Relaxed point defects in SnS (Cmcm)

Each is one defect in a periodic cell, named by the atoms that it adds and removes. Nearby atoms may have rearranged, and its site needn't be the most stable one. Unless it was free, the lattice is the bulk crystal's, which may come from another functional.

One interstitial Co atom (CoS24Sn24, atomic moments summing to 1 μB), loosely relaxed in r2SCAN+rVV10:
49
Lattice="0 -11.5658 0 -6.093 -5.7829 8.126 -6.093 -5.7829 -8.126" pbc="T T T"
S -6.069 -13.42 -7.098
Sn -6.413 -15.977 -6.986
S -4.031 -15.388 -5.092
Sn -7.802 -12.93 -5.059
S -6.034 -9.836 -5.05
Sn -5.77 -7.268 -5.074
S -8.181 -15.487 -5.023
S -8.095 -19.214 -3.111
Sn -6.353 -15.925 -3.059
Sn -8.488 -10.204 -3.076
S -3.922 -7.775 -3.066
S -6.034 -13.36 -3.043
Sn -4.26 -10.314 -3.033
Sn -9.86 -18.727 -1.15
S -8.17 -15.531 -1.103
S -6.096 -9.768 -1.061
Sn -5.744 -7.21 -1.056
Sn -7.841 -12.973 -1.049
S -10.21 -9.714 -1.033
Sn -1.768 -7.124 -1
S -4.082 -3.955 -1.005
Sn -3.838 -12.975 -0.931
S -2.108 -9.676 -0.775
S -8.078 -7.672 0.774
Sn -6.348 -15.947 0.923
Sn -10.395 -15.928 1.007
S -10.131 -13.369 1.005
S -6.107 -13.399 1
Sn -8.418 -10.226 0.981
Sn -4.44 -10.143 1.044
Sn -2.348 -4.377 1.043
S -2.013 -13.386 1.095
S -4.096 -7.584 1.057
Sn -9.846 -18.647 2.664
S -8.249 -15.596 2.744
Sn -3.826 -12.993 3.049
Sn -5.931 -7.038 3.023
S -4.155 -3.99 3.036
Sn -7.91 -13.031 3.13
S -6.261 -9.58 3.061
Co -8.145 -17.349 4.059
Sn -8.368 -10.102 4.985
S -4.15 -7.509 5.04
S -6.157 -13.535 5.084
Sn -4.414 -10.074 5.071
S -8.032 -19.103 5.372
Sn -6.444 -16.061 5.455
S -6.153 -9.768 7.114
Sn -5.883 -7.21 7.107

One interstitial Co atom (CoS24Sn24, charge +2, atomic moments summing to 1 μB), loosely relaxed in r2SCAN+rVV10:
49
Lattice="0 -11.5658 0 -6.093 -5.7829 8.126 -6.093 -5.7829 -8.126" pbc="T T T"
S -5.921 -13.34 -6.992
Sn -6.371 -15.929 -6.919
Sn -5.835 -7.282 -5.13
S -8.171 -15.454 -5.016
Sn -7.76 -12.891 -5.016
S -5.948 -9.863 -4.979
S -3.997 -3.85 -5.045
S -8.102 -19.24 -3.109
Sn -8.519 -10.238 -3.119
Sn -6.394 -15.934 -3.041
S -5.977 -13.361 -3.027
Sn -4.242 -10.202 -3.015
S -3.866 -7.665 -3.014
Sn -9.905 -18.766 -1.212
S -10.353 -21.355 -1.13
S -8.224 -15.498 -1.135
Sn -7.792 -12.936 -1.056
S -6.02 -9.797 -1.12
Sn -5.791 -7.211 -1.052
Sn -1.778 -7.026 -1.121
S -4.063 -3.935 -0.977
Sn -3.859 -12.953 -0.924
S -2.043 -9.566 -0.682
S -8.139 -7.783 0.681
Sn -6.336 -15.972 0.903
Sn -10.356 -15.937 0.991
S -10.179 -13.387 0.958
S -6.12 -13.419 0.975
Sn -4.395 -10.144 1.042
Sn -2.393 -4.419 1.048
Sn -8.44 -10.325 1.079
S -4.167 -7.558 1.117
S -1.95 -1.857 1.137
Sn -9.826 -18.735 2.569
S -8.225 -15.603 2.743
Sn -3.788 -12.992 3.035
S -6.311 -9.683 3.019
Sn -5.944 -7.142 3.006
S -4.202 -3.995 3.026
Sn -7.932 -13.042 3.076
Co -8.146 -17.35 4.058
S -6.19 -13.512 5.037
Sn -8.34 -10.092 5.031
S -4.234 -7.484 4.974
Sn -4.372 -10.063 5.11
S -8.058 -19.096 5.373
Sn -6.462 -15.975 5.552
Sn -5.924 -7.198 7.118
S -6.109 -9.743 7.157
